Relaxed point defects in SmDyAl2O6 (Pmn21)

Each is one defect in a periodic cell, named by the atoms that it adds and removes. Nearby atoms may have rearranged, and its site needn't be the most stable one. Unless it was free, the lattice is the bulk crystal's, which may come from another functional.

One interstitial H atom (Al4Dy2HO12Sm2, net moment 1 μB), relaxed in r2SCAN with the lattice free:
21
Lattice="0 -0.0325 -5.2251 0 -5.4645 -10.4832 -7.4468 0 0" pbc="T T T"
Sm -3.722 -4.392 -13.148
O -5.903 -5.231 -11.98
O -1.541 -5.231 -11.98
H -3.722 -5.325 -11.15
O -3.722 -3.903 -10.784
Al -5.628 -4.107 -10.443
Al -1.816 -4.107 -10.443
O -7.446 -4.212 -10.014
O -5.342 -2.964 -8.943
O -2.103 -2.964 -8.943
Dy -7.446 -3.797 -7.771
Al -5.585 -1.398 -7.803
Al -1.859 -1.398 -7.803
O -3.722 -1.409 -7.482
O -5.898 -2.545 -6.326
O -1.547 -2.545 -6.326
Sm -7.446 -1.146 -5.25
Dy -3.722 -1.701 -5.045
O -5.27 -0.24 -4.107
O -2.175 -0.24 -4.107
O -7.446 -1.464 -2.955
